Relaxed crystal structures

CoFeS4 (P21/c), relaxed in r2SCAN:
{"group": "P2_1/c", "cell": {"a": 5.448, "b": 5.474, "c": 5.482, "beta": 90.3}, "sites": [["Co", "2a", 0, 0, 0], ["Fe", "2d", 0.5, 0, 0.5], ["S", "4e", 0.116, 0.1094, 0.6075], ["S", "4e", 0.3912, 0.6156, 0.6153]]}

EuPaS4 (I41/amd), relaxed in r2SCAN:
{"group": "I4_1/amd", "origin": 2, "cell": {"a": 6.572, "c": 12.972}, "sites": [["Eu", "4a", 0, 0.75, 0.125], ["Pa", "4b", 0, 0.25, 0.375], ["S", "16f", 0.2646, 0, 0]]}

CoRuS4 (P21/c), relaxed in r2SCAN:
{"group": "P2_1/c", "cell": {"a": 5.559, "b": 5.601, "c": 5.617, "beta": 90.64}, "sites": [["Co", "2a", 0, 0, 0], ["Ru", "2d", 0.5, 0, 0.5], ["S", "4e", 0.1077, 0.1111, 0.6082], ["S", "4e", 0.3866, 0.6097, 0.6098]]}

CoOsS4 (P21/c), relaxed in r2SCAN:
{"group": "P2_1/c", "cell": {"a": 5.566, "b": 5.609, "c": 5.62, "beta": 89.43}, "sites": [["Co", "2a", 0, 0, 0], ["Os", "2d", 0.5, 0, 0.5], ["S", "4e", 0.1094, 0.1117, 0.392], ["S", "4e", 0.3861, 0.6121, 0.3875]]}

CoRhS4 (P21/c), relaxed in r2SCAN:
{"group": "P2_1/c", "cell": {"a": 5.673, "b": 5.636, "c": 5.643, "beta": 90.05}, "sites": [["Co", "2a", 0, 0, 0], ["Rh", "2d", 0.5, 0, 0.5], ["S", "4e", 0.103, 0.1089, 0.6099], ["S", "4e", 0.3878, 0.6071, 0.6069]]}

FeRhS4 (P21/c), relaxed in r2SCAN:
{"group": "P2_1/c", "cell": {"a": 5.564, "b": 5.561, "c": 5.561, "beta": 90.39}, "sites": [["Fe", "2a", 0, 0, 0], ["Rh", "2d", 0.5, 0, 0.5], ["S", "4e", 0.1039, 0.1208, 0.6214], ["S", "4e", 0.3747, 0.6078, 0.6072]]}
